Relaxed structures: Cmcm HfTe5(010) on Fm-3m Cu(100)

2 cells of HfTe5(010) on 17 of Cu(100), with [100] along [01-2]; the film is strained by +2.4% and −3.5% in the plane and +0.4% along its normal. The learned potential PET-MAD placed the film on the substrate, for up to three pairs of terminations. DFT then relaxed up to 6 Å on each side of the interface, with the rest of the substrate held and the rest of the film rigid, and the same atoms of each slab alone.

The interface (119 Cu, 8 Hf and 40 Te atoms), relaxed in r2SCAN+rVV10:
167
Lattice="2.5239 7.5718 0 -12.6197 5.0479 0 0 0 38.4" pbc="T T F"
Cu -5.048 2.523 6.894
Cu -2.524 2.523 6.894
Cu 0 2.523 6.894
Cu -10.096 5.047 6.894
Cu -7.572 5.047 6.894
Cu -5.048 5.047 6.894
Cu -2.524 5.047 6.894
Cu 0 5.047 6.894
Cu -10.096 7.571 6.894
Cu -7.572 7.571 6.894
Cu -5.048 7.57 6.894
Cu -2.524 7.571 6.894
Cu 0 7.57 6.894
Cu 2.524 7.571 6.894
Cu -10.096 10.095 6.894
Cu -7.572 10.095 6.894
Cu -5.048 10.094 6.894
Cu -1.263 1.261 8.613
Cu -8.834 3.784 8.613
Cu -6.311 3.784 8.613
Cu -3.787 3.784 8.613
Cu -1.263 3.784 8.613
Cu 1.261 3.784 8.613
Cu -11.358 6.308 8.613
Cu -8.834 6.308 8.613
Cu -6.311 6.308 8.613
Cu -3.787 6.308 8.613
Cu -1.263 6.308 8.613
Cu 1.261 6.308 8.613
Cu -8.834 8.832 8.613
Cu -6.311 8.832 8.613
Cu -3.787 8.832 8.613
Cu -1.263 8.832 8.613
Cu -8.834 11.356 8.613
Cu 0.001 0.001 10.39
Cu -5.047 2.525 10.39
Cu -2.523 2.525 10.39
Cu 0.001 2.525 10.39
Cu -10.095 5.049 10.39
Cu -7.571 5.049 10.39
Cu -5.047 5.049 10.39
Cu -2.523 5.049 10.39
Cu 0.001 5.049 10.39
Cu -10.095 7.573 10.39
Cu -7.571 7.573 10.39
Cu -5.047 7.573 10.39
Cu -2.523 7.573 10.39
Cu 0.001 7.573 10.39
Cu -10.095 10.097 10.39
Cu -7.571 10.097 10.39
Cu -5.047 10.097 10.39
Cu -1.262 1.262 12.144
Cu -8.834 3.786 12.144
Cu -6.31 3.786 12.144
Cu -3.786 3.786 12.144
Cu -1.262 3.786 12.144
Cu 1.262 3.786 12.144
Cu -11.358 6.31 12.144
Cu -8.834 6.31 12.144
Cu -6.31 6.31 12.144
Cu -3.786 6.31 12.144
Cu -1.262 6.31 12.144
Cu 1.262 6.31 12.144
Cu -8.834 8.834 12.144
Cu -6.31 8.834 12.144
Cu -3.786 8.834 12.144
Cu -1.262 8.834 12.144
Cu -8.834 11.358 12.144
Cu -0.006 0.002 13.904
Cu -5.058 2.522 13.928
Cu -2.541 2.53 13.941
Cu -0.027 2.509 13.91
Cu -10.089 5.049 13.91
Cu -7.568 5.039 13.939
Cu -5.048 5.053 13.927
Cu -2.516 5.055 13.938
Cu 0 5.053 13.916
Cu -10.11 7.556 13.909
Cu -7.553 7.553 13.913
Cu -5.037 7.573 13.941
Cu -2.532 7.565 13.927
Cu -0.014 7.572 13.904
Cu -10.092 10.087 13.924
Cu -7.545 10.092 13.906
Cu -5.038 10.094 13.932
Cu -8.799 8.783 15.635
Cu -8.795 11.379 15.646
Cu -1.298 1.224 15.717
Cu 1.224 3.74 15.671
Cu -8.818 3.799 15.735
Cu -6.305 3.78 15.732
Cu -3.809 3.82 15.711
Cu -1.234 3.788 15.716
Cu -11.413 6.297 15.71
Cu -8.864 6.301 15.706
Cu -6.307 6.309 15.707
Cu -3.773 6.312 15.739
Cu -1.217 6.314 15.74
Cu 1.256 6.33 15.686
Cu -6.291 8.839 15.717
Cu -1.296 8.796 15.703
Cu -3.791 8.823 15.755
Cu -10 10.045 17.23
Cu -2.604 2.544 17.338
Cu -7.657 7.63 17.446
Cu -7.538 10.114 17.43
Cu -5.073 2.498 17.476
Cu -10.091 5.027 17.482
Cu -7.608 5.023 17.476
Cu -5 5.015 17.518
Cu -2.484 5.04 17.471
Cu 0.157 5.011 17.529
Cu 2.477 7.457 17.5
Cu -10.163 7.57 17.462
Cu -5.019 7.617 17.505
Cu -2.536 7.563 17.517
Cu -5.046 10.113 17.534
Cu -0.123 2.482 17.566
Cu -0.015 7.604 17.633
Te -6.392 6.371 19.251
Te -11.453 6.192 19.421
Te -1.139 5.934 19.546
Te -10.34 9.964 19.622
Te -2.293 2.14 19.731
Te -4.839 10.351 20.825
Hf 0.066 3.519 20.936
Hf 1.272 7.306 20.931
Te -3.513 7.733 21.16
Te -4.47 4.322 21.343
Te -8.865 5.361 21.542
Te -7.594 9.002 21.488
Te -10.043 7.914 22.613
Te -1.154 7.993 22.636
Te -8.915 11.736 22.632
Te -2.091 4.252 22.848
Te -0.474 1.545 23.141
Hf -6.629 4.562 23.177
Te 0.902 5.384 23.173
Hf -5.412 8.462 23.194
Te -4.699 6.036 24.771
Te -7.292 6.966 24.758
Te -3.437 9.822 24.771
Te -6.03 10.752 24.758
Te -0.979 4.432 26.909
Te 0.283 8.218 26.909
Te -11.004 8.554 26.904
Te -9.742 12.339 26.904
Te -6.625 4.61 28.238
Te -5.363 8.396 28.238
Hf -0.31 2.077 28.588
Hf 0.952 5.863 28.588
Te -3.659 5.527 28.89
Te -8.306 7.465 28.878
Te -2.397 9.313 28.89
Te -7.044 11.251 28.878
Te -2.636 3.06 30.125
Te -10.588 6.142 30.107
Te -1.375 6.846 30.125
Te -9.326 9.928 30.107
Hf -5.987 6.5 30.444
Hf -4.725 10.286 30.444
Te 0.318 3.968 30.798
Te 1.58 7.754 30.798
Te -5.329 4.147 32.136
Te -7.925 5.072 32.12
Te -4.067 7.933 32.136
Te -6.663 8.858 32.12

The strained slab of Cmcm HfTe5(010) alone (8 Hf and 40 Te atoms), relaxed in r2SCAN+rVV10:
48
Lattice="2.5239 7.5718 0 -12.6197 5.0479 0 0 0 25.92" pbc="T T F"
Te -1.586 2.411 6.656
Te -0.324 6.197 6.656
Te -11.612 6.542 6.65
Te -10.35 10.328 6.65
Te -5.955 6.362 7.994
Te -4.693 10.148 7.994
Hf 0.345 3.844 8.33
Hf 1.607 7.63 8.33
Te -4.269 3.492 8.69
Te -8.915 5.451 8.675
Te -3.007 7.277 8.69
Te -7.653 9.237 8.675
Te -1.974 4.825 9.876
Te -9.949 7.907 9.86
Te -0.712 8.611 9.876
Te -8.687 11.693 9.86
Hf -6.596 4.471 10.212
Hf -5.334 8.256 10.212
Te -0.277 1.947 10.546
Te 0.985 5.733 10.546
Te -4.673 5.899 11.895
Te -7.267 6.83 11.882
Te -3.411 9.685 11.895
Te -6.005 10.616 11.882
Te -0.954 4.296 14.033
Te 0.308 8.082 14.033
Te -10.978 8.417 14.028
Te -9.716 12.203 14.028
Te -6.599 4.473 15.362
Te -5.337 8.259 15.362
Hf -0.284 1.94 15.712
Hf 0.978 5.726 15.712
Te -3.633 5.391 16.014
Te -8.281 7.328 16.002
Te -2.371 9.177 16.014
Te -7.018 11.114 16.002
Te -2.611 2.924 17.249
Te -10.562 6.006 17.231
Te -1.349 6.71 17.249
Te -9.3 9.792 17.231
Hf -5.962 6.364 17.568
Hf -4.7 10.15 17.568
Te 0.344 3.831 17.922
Te 1.606 7.617 17.922
Te -7.899 4.936 19.244
Te -6.637 8.722 19.244
Te -5.303 4.011 19.26
Te -4.041 7.797 19.26
